Relaxed surfaces of WS2 (Pnma)

Miller indices refer to the conventional cell with roughly a = 5.7 Å, b = 3.2 Å, c = 13.0 Å. A slab's termination, or an adsorbate's site, needn't be the most stable one. Unless it was free, the lattice is the bulk crystal's, which may come from another functional.

A (001) slab (8 S and 4 W atoms), relaxed in r2SCAN:
12
Lattice="3.2416 0 0 0 5.709 0 0 0 24.4662" pbc="T T F"
S 2.431 0.509 7.399
S 0.81 3.328 7.815
W 0.81 1.123 9.052
W 2.431 4.587 9.189
S 2.431 2.381 10.406
S 0.81 5.199 10.837
S 0.81 2.345 13.629
S 2.431 5.236 14.06
W 2.431 1.733 15.277
W 0.81 3.977 15.414
S 0.81 0.473 16.651
S 2.431 3.363 17.068
